Relaxed surfaces of TlBi (P21/m)

Miller indices refer to the conventional cell with roughly a = 3.4 Å, b = 5.6 Å, c = 6.8 Å, beta = 91.4°. A slab's termination, or an adsorbate's site, needn't be the most stable one. Unless it was free, the lattice is the bulk crystal's, which may come from another functional.

A (001) slab (4 Bi and 4 Tl atoms), relaxed in r2SCAN:
8
Lattice="3.3546 0 0 0 5.6153 0 0 0 26.2838" pbc="T T F"
Tl 3.116 4.211 7.502
Bi 1.434 1.404 8.926
Bi 1.462 4.211 10.576
Tl 3.345 1.404 12.177
Tl 2.753 4.211 14.107
Bi 1.281 1.404 15.708
Bi 1.31 4.211 17.357
Tl 2.982 1.404 18.782

A (011) slab (8 Bi and 8 Tl atoms), relaxed in r2SCAN:
16
Lattice="3.3546 0 0 0.2038 8.8346 0 0 0 30.6867" pbc="T T F"
Bi 1.558 4.745 7.516
Tl 3.215 7.584 8.244
Tl 3.272 2.112 9.186
Bi 1.629 5.272 10.532
Bi 1.662 8.466 11.515
Tl 3.131 2.739 12.703
Tl 0.178 6.114 13.697
Bi 1.478 0.306 14.713
Bi 1.469 3.44 15.974
Tl 2.973 6.466 16.989
Tl 3.171 1.006 17.984
Bi 1.488 4.114 19.172
Bi 1.522 7.308 20.155
Tl 3.03 1.633 21.5
Tl 3.29 4.996 22.443
Bi 1.592 7.835 23.171

A (010) slab (6 Bi and 6 Tl atoms), relaxed in r2SCAN:
12
Lattice="3.3546 0 0 0.2038 6.8205 0 0 0 28.4982" pbc="T T F"
Tl 3.342 2.121 6.977
Bi 1.914 5.902 7.363
Bi 1.675 0.917 9.858
Tl 0.31 4.287 9.931
Bi 1.888 6.061 12.841
Tl 3.098 2.451 12.906
Tl 0.46 4.369 15.593
Bi 1.671 0.76 15.657
Tl 3.249 2.534 18.567
Bi 1.884 5.904 18.64
Bi 1.645 0.918 21.135
Tl 0.216 4.7 21.521
